Relaxed structures: In0.5625Ga0.4375As0.8125P0.1875/In0.125Al0.4375Ga0.4375As on In0.375Al0.625As(001)

Each layer is strained to the substrate's lattice, and an alloy is one quasirandom cell.

Bulk In0.5625Ga0.4375As0.8125P0.1875, strained in its (001) plane (13 As, 7 Ga, 9 In and 3 P atoms), relaxed in r2SCAN+rVV10:
32
Lattice="8.235 0 0 0 8.235 0 0 0 11.7721" pbc="T T T"
In 4.188 0.04 0.73
In 8.149 0.058 0.743
Ga 4.171 4.077 0.659
In 8.194 4.082 0.679
As 2.167 4.107 2.067
As 2.057 0.008 2.224
As 6.075 4.004 2.196
P 6.159 0.126 2.343
In 2.12 2.11 3.75
Ga 6.113 2.075 3.714
In 2.078 6.123 3.715
In 6.156 6.173 3.671
As 8.116 2.146 5.145
P 4.24 2.145 5.178
As 4.133 6.09 5.296
As 8.219 6.081 5.265
Ga 4.169 4.037 6.625
In 8.155 0.033 6.71
In 4.195 0.077 6.67
Ga 8.188 4.073 6.652
As 2.067 4.002 7.969
As 6.17 4.105 8.091
As 2.079 0.104 8.161
P 6.15 0.001 8.273
Ga 2.077 2.102 9.529
Ga 6.164 2.053 9.504
In 2.085 6.125 9.538
Ga 6.151 6.175 9.508
As 8.227 2.06 10.838
As 4.132 2.144 10.92
As 4.239 6.091 11.038
As 8.116 6.195 10.952

Bulk In0.125Al0.4375Ga0.4375As, strained in its (001) plane (7 Al, 16 As, 7 Ga and 2 In atoms), relaxed in r2SCAN+rVV10:
32
Lattice="8.235 0 0 0 8.235 0 0 0 11.2065" pbc="T T T"
In 0.013 0.02 0.722
Ga 4.095 0.013 0.728
Al 0.02 4.102 0.721
Al 4.099 4.103 0.727
As 2.059 4.103 2.127
As 6.177 4.117 2.099
As 2.148 0.01 2.211
As 6.078 0 2.185
Al 2.073 2.073 3.529
Al 6.16 2.074 3.519
Ga 2.076 6.161 3.534
Al 6.163 6.162 3.519
As 0.01 2.059 4.874
As 4.107 2.072 4.897
As -0.001 6.177 4.901
As 4.122 6.165 4.924
Ga 0.016 0.015 6.279
Ga 4.103 0.015 6.284
Al 0.017 4.102 6.275
Ga 4.103 4.104 6.283
As 6.177 0.09 7.628
As 6.17 4.022 7.6
As 2.06 0 7.703
As 2.073 4.118 7.679
Ga 2.075 2.072 9.083
Al 6.158 2.072 9.077
Ga 2.08 6.163 9.086
In 6.157 6.162 9.082
As 8.231 2.157 10.422
As 4.116 2.059 10.508
As 0.096 6.082 10.507
As 4.025 6.176 10.59

A superlattice of the two layers (12 Al, 43 As, 18 Ga, 18 In and 5 P atoms), relaxed in r2SCAN:
96
Lattice="8.235 0 0 0 8.235 0 0 0 34.4708" pbc="T T T"
Ga 4.141 4.104 0.708
In 8.21 4.094 0.676
In 4.176 0.018 0.761
In 8.159 0.033 0.77
As 2.15 4.104 2.112
As 6.084 4.027 2.195
As 2.055 0.005 2.26
P 6.161 0.109 2.353
Ga 6.114 2.077 3.705
In 2.072 6.121 3.747
In 6.159 6.172 3.698
In 2.114 2.106 3.78
P 4.247 2.143 5.184
As 8.107 2.145 5.156
As 4.134 6.089 5.314
As 8.216 6.081 5.289
Ga 4.172 4.033 6.634
In 8.158 0.035 6.72
In 4.196 0.077 6.683
Ga 8.184 4.07 6.665
As 2.066 4.001 7.973
As 6.17 4.104 8.098
As 2.077 0.104 8.172
P 6.156 0.001 8.28
Ga 2.07 2.107 9.532
Ga 6.167 2.053 9.504
In 2.079 6.12 9.546
Ga 6.158 6.175 9.514
As 8.223 2.074 10.846
As 4.132 2.144 10.906
As 4.241 6.088 11.03
As 8.113 6.184 10.969
Ga 4.175 4.071 12.414
In 4.184 0.043 12.478
In 8.147 0.065 12.506
In 8.18 4.079 12.488
As 2.188 4.101 13.83
As 2.06 0.011 13.968
As 6.04 3.993 13.99
P 6.15 0.137 14.091
In 6.124 6.196 15.416
Ga 6.079 2.049 15.507
In 2.143 2.1 15.502
In 2.113 6.13 15.455
As 8.134 2.179 16.866
As 8.223 6.059 16.938
P 4.213 2.055 17.015
As 4.135 6.184 17.089
In 8.22 0.019 18.334
Ga 4.143 0.059 18.375
Al 4.155 4.061 18.358
Al 8.205 4.101 18.374
As 2.066 4.095 19.707
As 2.148 0.019 19.797
As 6.175 4.109 19.786
As 6.095 0.01 19.854
Al 2.072 2.076 21.129
Ga 2.086 6.16 21.121
Al 6.17 2.071 21.183
Al 6.163 6.165 21.164
As 0.029 2.059 22.499
As 4.095 2.07 22.515
As 0.016 6.175 22.507
As 4.113 6.166 22.54
Ga 0.026 0.01 23.886
Ga 4.096 0.015 23.895
Al 0.025 4.106 23.884
Ga 4.097 4.105 23.895
As 6.18 0.089 25.225
As 6.174 4.024 25.201
As 2.068 4.12 25.289
As 2.059 8.233 25.31
Ga 2.069 2.069 26.678
Al 6.162 2.071 26.673
Ga 2.073 6.166 26.684
In 6.162 6.164 26.684
As 8.233 2.148 28.024
As 4.112 2.059 28.089
As 0.099 6.092 28.114
As 4.019 6.176 28.172
Ga 4.089 0.013 29.508
Al 0.027 4.101 29.511
Al 4.089 4.103 29.506
In 0.019 0.023 29.554
As 6.172 4.119 30.848
As 2.063 4.101 30.924
As 2.177 0.012 31.027
As 6.051 8.233 30.972
Al 2.097 2.081 32.341
Al 6.135 2.092 32.268
Al 6.146 6.143 32.277
Ga 2.099 6.153 32.343
As 8.212 2.034 33.568
As 8.207 6.204 33.619
As 4.138 2.155 33.707
As 4.156 6.085 33.735
